Relaxed structures from a DFT study of interstitial O at the asymmetric 52.2° grain boundary (3 -4 0)/(2 -11 10) (Σ75) in bcc W

They can include metastable forms and reference structures, such as a clean host or a free molecule. Learned potentials proposed many of the starting structures, and made any amorphous part.

The boundary with its guest (O2W292), relaxed in r2SCAN:
294
Lattice="9.507 0 -0.0029 -3.169 15.8449 0.0076 1.8362 2.1805 31.5135" pbc="T T T"
W 0.809 6.814 0.148
W 3.973 6.816 0.151
W 7.143 6.813 0.151
W 2.402 4.59 0.449
W 5.571 4.589 0.449
W -0.765 4.587 0.451
W 0.811 2.359 0.754
W 3.984 2.36 0.755
W 7.148 2.362 0.756
W 2.376 0.157 1.116
W 5.542 0.155 1.127
W 8.708 0.157 1.119
W -2.408 13.802 1.455
W 0.761 13.806 1.455
W 3.927 13.798 1.459
W -0.833 11.578 1.761
W 2.339 11.576 1.768
W 5.508 11.583 1.765
W 0.787 9.342 2.061
W 3.953 9.345 2.071
W 7.11 9.343 2.059
W -0.761 7.123 2.372
W 2.407 7.123 2.389
W 5.566 7.129 2.38
W 0.844 4.917 2.647
W 4.004 4.92 2.653
W 7.175 4.916 2.652
W 2.418 2.677 2.941
W 5.584 2.68 2.95
W 8.738 2.672 2.957
W 0.757 0.465 3.359
W 3.939 0.46 3.384
W 7.094 0.455 3.371
W -0.857 14.133 3.696
W 2.306 14.14 3.709
W 5.478 14.141 3.693
W 0.715 11.917 3.949
W 3.892 11.901 3.964
W 7.053 11.911 3.96
W -0.831 9.638 4.226
W 2.392 9.628 4.275
W 5.516 9.65 4.283
W 0.864 7.404 4.648
W 4.007 7.417 4.642
W 7.194 7.423 4.596
W -0.677 5.212 4.861
W 2.483 5.228 4.903
W 5.653 5.242 4.865
W 0.912 3.003 5.039
W 4.078 3.009 5.056
W 7.21 2.977 5.082
W 2.25 0.785 5.631
W 8.552 0.751 5.708
W 5.414 0.762 5.786
W 3.757 14.437 6
W 6.966 14.494 6.003
W 2.207 12.191 6.106
W 5.381 12.267 6.117
W 0.602 14.467 6.05
W -0.975 12.244 6.152
W 0.702 9.957 6.264
W 7.072 9.905 6.396
W 3.972 9.943 6.508
W -0.61 7.677 6.895
W 5.642 7.69 6.87
W 7.392 5.452 7.011
W 9.033 3.062 7.121
W 4.197 5.412 7.139
W 2.728 3.044 7.157
W 1 5.347 7.203
W 2.539 7.585 7.174
W 5.858 3.296 7.252
W 2.006 10.06 8.351
W -0.808 10.63 8.374
W 6.078 11.398 8.425
W 3.501 12.318 8.386
W 0.797 12.942 8.434
W 5.049 14.506 8.423
W -1.844 13.633 8.455
W 2.325 15.207 8.517
W -0.318 15.997 8.54
W 9.719 0.873 8.684
W 7.016 1.544 8.948
W 7.271 7.567 8.972
W 4.302 2.352 9.189
W 1.531 3.179 9.378
W 8.445 3.833 9.411
W 5.827 4.786 9.512
W 3.098 5.398 9.531
W 0.476 6.23 9.67
W 4.735 7.621 9.682
O 7.789 5.763 9.808
W 2.216 8.234 10.124
W -0.316 9.018 10.282
W 6.493 9.755 10.352
W 3.892 10.526 10.407
W 1.251 11.299 10.557
W -1.379 12.02 10.613
W 5.486 12.776 10.652
W 2.839 13.53 10.717
W 0.183 14.255 10.77
W 7.046 14.992 10.834
W 4.398 15.717 10.951
W 1.727 16.429 11.086
W 2.232 1.33 11.212
W 9.069 2.066 11.332
W 6.418 2.828 11.441
W 3.77 3.569 11.566
W 1.093 4.323 11.708
W 7.95 5.096 11.811
W 5.297 5.825 11.907
W 2.708 6.501 12.027
W 0.106 7.272 12.21
W 6.966 7.972 12.236
W 4.341 8.737 12.339
W 1.741 9.493 12.518
W -0.914 10.244 12.607
W 5.962 10.985 12.686
W 3.344 11.733 12.77
W 0.694 12.48 12.873
W 7.558 13.223 12.953
W 4.916 13.952 13.039
W 2.268 14.686 13.137
W -0.383 15.419 13.229
W 6.474 16.143 13.34
W 6.985 1.037 13.445
W 4.34 1.776 13.561
W 1.685 2.504 13.674
W 8.537 3.242 13.794
W 5.898 3.984 13.893
W 3.255 4.713 14.014
W 0.612 5.451 14.134
W 7.476 6.195 14.232
W 4.841 6.941 14.335
W 2.222 7.685 14.461
W -0.41 8.43 14.57
W 6.459 9.168 14.649
W 3.838 9.921 14.765
W 1.205 10.678 14.88
W 8.069 11.422 14.971
W 5.431 12.162 15.076
W 2.793 12.902 15.179
W 0.153 13.642 15.279
W 7.012 14.382 15.376
W 4.363 15.11 15.492
W 1.719 15.844 15.592
W -0.929 16.576 15.705
W 9.093 1.462 15.808
W 6.446 2.195 15.922
W 3.801 2.929 16.021
W 1.152 3.657 16.137
W 8.011 4.396 16.234
W 5.371 5.137 16.334
W 2.733 5.877 16.437
W 0.095 6.617 16.542
W 6.959 7.361 16.633
W 4.327 8.117 16.748
W 1.706 8.87 16.864
W 8.575 9.609 16.943
W 5.943 10.354 17.052
W 3.324 11.098 17.179
W 0.689 11.843 17.281
W 7.553 12.587 17.38
W 4.91 13.325 17.5
W 2.267 14.054 17.62
W -0.372 14.797 17.719
W 6.48 15.534 17.839
W 3.824 16.263 17.952
W 1.179 17.002 18.068
W 1.691 1.895 18.173
W 8.547 2.619 18.284
W 5.896 3.352 18.376
W 3.248 4.086 18.474
W 0.606 4.816 18.561
W 7.47 5.558 18.64
W 4.82 6.306 18.744
W 2.202 7.053 18.827
W 9.078 7.795 18.906
W 6.423 8.546 18.995
W 3.823 9.301 19.174
W 1.198 10.067 19.277
W 8.059 10.767 19.303
W 5.457 11.537 19.486
W 2.867 12.214 19.606
W 0.215 12.942 19.702
W 7.071 13.715 19.805
W 4.395 14.469 19.947
W 1.746 15.21 20.072
W -0.904 15.973 20.181
W 5.932 16.708 20.301
W 6.438 1.61 20.427
W 3.767 2.322 20.562
W 1.118 3.046 20.679
W 7.982 3.784 20.743
W 5.325 4.508 20.797
W 2.679 5.262 20.862
W 9.544 6.018 20.9
W 6.914 6.739 20.956
W 4.273 7.513 21.106
W 1.671 8.283 21.161
W 8.48 9.021 21.231
W 5.949 9.805 21.389
O 0.385 12.263 21.71
W 3.429 10.417 21.831
W 7.688 11.808 21.844
W 5.066 12.64 21.982
W 2.338 13.253 22.002
W -0.281 14.206 22.102
W 6.633 14.859 22.135
W 3.862 15.687 22.324
W 0.894 10.472 22.541
W 1.149 16.495 22.565
W -1.554 17.165 22.829
W 8.483 2.041 22.973
W 5.84 2.831 22.996
W 3.116 3.533 23.09
W 10.008 4.406 23.058
W 7.367 5.097 23.079
W 4.664 5.72 23.127
W 2.087 6.64 23.089
W 8.972 7.409 23.139
W 6.159 7.979 23.162
W 5.626 10.454 24.339
W 7.164 12.691 24.31
W 2.307 14.743 24.261
W 3.967 12.626 24.374
W -0.868 14.976 24.392
W 5.436 14.994 24.356
W 0.772 12.587 24.502
W 2.522 10.348 24.643
W 8.774 10.362 24.618
W 4.192 8.095 25.005
W 1.092 8.134 25.117
W 7.462 8.081 25.249
W 2.784 5.772 25.396
W 5.957 5.847 25.407
W 9.14 5.794 25.361
W 1.199 3.545 25.51
W 4.408 3.602 25.513
W 7.562 3.572 25.463
W 2.751 17.276 25.727
W -0.388 17.288 25.805
W 5.914 17.254 25.883
W 0.954 15.062 26.431
W 4.086 15.03 26.457
W 7.252 15.035 26.474
W 2.511 12.797 26.648
W 5.682 12.81 26.611
W 8.842 12.826 26.652
W 0.97 10.616 26.917
W 4.158 10.621 26.872
W 7.301 10.635 26.865
W 2.649 8.389 27.23
W 5.772 8.411 27.238
W 8.996 8.4 27.287
W 4.273 6.137 27.549
W 1.111 6.127 27.553
W 7.45 6.121 27.564
W 2.686 3.898 27.82
W 5.859 3.899 27.804
W 9.022 3.906 27.817
W 1.071 17.584 28.142
W 4.226 17.579 28.129
W 7.408 17.574 28.154
W -0.574 15.366 28.556
W 2.58 15.358 28.564
W 5.747 15.361 28.572
W 0.99 13.122 28.861
W 4.161 13.118 28.86
W 7.321 13.122 28.866
W 2.599 10.909 29.133
W 5.758 10.916 29.124
W 8.926 10.915 29.142
W 4.211 8.693 29.442
W 1.055 8.696 29.454
W 7.377 8.697 29.452
W 2.657 6.455 29.748
W 5.825 6.463 29.745
W 8.998 6.46 29.752
W 4.237 4.241 30.054
W 7.404 4.233 30.058
W 10.573 4.237 30.058
W -0.543 17.882 30.395
W 2.623 17.883 30.386
W 5.788 17.882 30.397
W 1.016 15.676 30.757
W 4.18 15.678 30.758
W 7.354 15.68 30.759
W 2.594 13.449 31.064
W 5.763 13.449 31.065
W 8.93 13.451 31.062
W 1.022 11.226 31.363
W 4.192 11.223 31.363
W 7.356 11.224 31.365
